Relaxed point defects in Zr5Al4 (P63/mcm)

Each is one defect in a periodic cell, named by the atoms that it adds and removes. Nearby atoms may have rearranged, and its site needn't be the most stable one. Unless it was free, the lattice is the bulk crystal's, which may come from another functional.

One interstitial O atom (Al24OZr30), relaxed in r2SCAN with the lattice free:
55
Lattice="8.5646 0 5.9524 -4.1351 7.3001 5.739 -4.1351 -7.3001 5.739" pbc="T T T"
Al 0.015 0.001 2.92
Zr -2.932 -5.214 4.222
Al 3.331 0.001 4.193
Zr -2.932 5.216 4.222
Zr 1.321 -2.046 4.274
Zr 1.321 2.048 4.274
Al -1.468 -2.731 4.455
Zr -2.302 0.001 4.497
Al -1.468 2.733 4.455
Zr 6.188 0.001 4.652
Zr -4.118 -2.352 5.731
Zr -4.118 2.354 5.731
Al 0.113 0.001 5.805
Zr 4.344 -2.352 5.879
Zr 4.344 2.354 5.879
Al -2.516 -4.57 7.09
Zr 2.529 0.001 7.114
Al -2.516 4.572 7.09
Al 1.694 -2.731 7.155
Al 1.694 2.733 7.155
Zr -1.094 -2.046 7.336
Zr -1.094 2.048 7.336
Al -3.104 0.001 7.417
Al 5.377 0.001 7.594
Zr -4.044 -2.542 8.648
Zr -4.044 2.544 8.648
Zr 0.136 -4.757 8.701
Al 0.211 0.001 8.691
Zr 0.136 4.758 8.701
Zr 4.396 -2.549 8.781
Zr 4.396 2.551 8.781
Al -5.113 0.001 9.801
Al 3.415 0.001 9.968
Zr 1.402 -2.071 10.096
Zr 1.402 2.073 10.096
Zr -2.17 0.001 10.224
Al 2.843 -4.571 10.328
Al -1.393 -2.728 10.259
Al -1.393 2.73 10.259
Al 2.843 4.573 10.328
Zr -4.022 -2.275 11.544
Al -8.238 0.001 11.479
O -4.022 0.001 11.544
Zr -4.022 2.277 11.544
Al 0.194 0.001 11.61
Zr -5.873 0.001 12.864
Zr 2.603 0.001 12.911
Al 1.813 -2.727 12.974
Al 1.813 2.729 12.974
Zr -0.976 -2.084 13.128
Zr -0.976 2.086 13.128
Zr 3.254 -5.227 13.205
Zr 3.254 5.229 13.205
Al -2.931 0.001 13.287
Al 0.261 0.001 14.52
